Relaxed structures from a DFT study of the aqueous oxidation of the Si-Si bond of SiH(SiH3)2-SiH3 (a cluster model of silicon) by H2O2 with H3O⁺; 3 further explicit waters, its parts already together, one-step oxidation

They can include metastable forms and fragments. Learned potentials proposed many of the starting structures.

The reactants' complex (21 H, 6 O and 4 Si atoms, charge +1, singlet), relaxed in B3LYP-D4 in a continuum of water:
31
pbc="F F F"
Si 2.459 0.314 0.041
Si 0.782 -0.907 -1.055
Si 1.4 -3.167 -1.181
Si 0.396 -0.012 -3.189
O -0.688 3.02 -0.464
O -2.007 2.724 -0.945
O -1.491 0.241 2.469
O -2.865 0.384 0.244
O 0.074 -1.799 2.72
O -0.229 2.417 2.196
H 3.767 0.102 -0.633
H 2.579 -0.133 1.456
H 2.154 1.768 0.031
H -0.473 -0.803 -0.266
H 1.592 -3.728 0.183
H 2.676 -3.306 -1.932
H 0.355 -3.966 -1.875
H -0.73 -0.708 -3.867
H 1.613 -0.141 -4.033
H 0.055 1.433 -3.077
H -0.104 2.629 -1.141
H -2.24 1.873 -0.492
H -2.034 0.198 1.618
H -0.87 -0.569 2.518
H -0.92 1.106 2.396
H -3.825 0.444 0.384
H -2.739 -0.366 -0.362
H 1.005 -1.551 2.592
H -0.087 -2.502 2.069
H -0.332 2.637 1.24
H 0.727 2.369 2.355

The products' complex (21 H, 6 O and 4 Si atoms, charge +1, singlet), relaxed in B3LYP-D4 in a continuum of water:
31
pbc="F F F"
Si -2.812 -1.616 1.488
Si -0.905 -0.358 2.036
Si 1.094 -1.467 1.486
Si -0.846 2.708 1.565
O 1.422 1.214 -2.102
O -0.969 1.093 1.195
O -0.686 -1.931 -2.225
O -1.019 0.75 -1.604
O 1.962 -1.232 -2.665
O 2.697 2.114 -0.025
H -2.8 -2.888 2.258
H -4.053 -0.863 1.812
H -2.811 -1.935 0.037
H -0.907 -0.042 3.492
H 1.051 -1.973 0.092
H 1.29 -2.618 2.407
H 2.249 -0.539 1.621
H -2.069 3.15 2.277
H 0.339 2.931 2.427
H -0.703 3.435 0.286
H 1.745 0.261 -2.308
H -1.109 0.833 -0.631
H -1.201 -2.298 -2.962
H -0.859 -2.522 -1.475
H 2.462 3.031 0.193
H 0.41 1.099 -1.881
H -1.028 -0.219 -1.79
H 1.062 -1.609 -2.514
H 2.535 -1.673 -2.017
H 1.899 1.549 -1.269
H 2.559 1.615 0.797
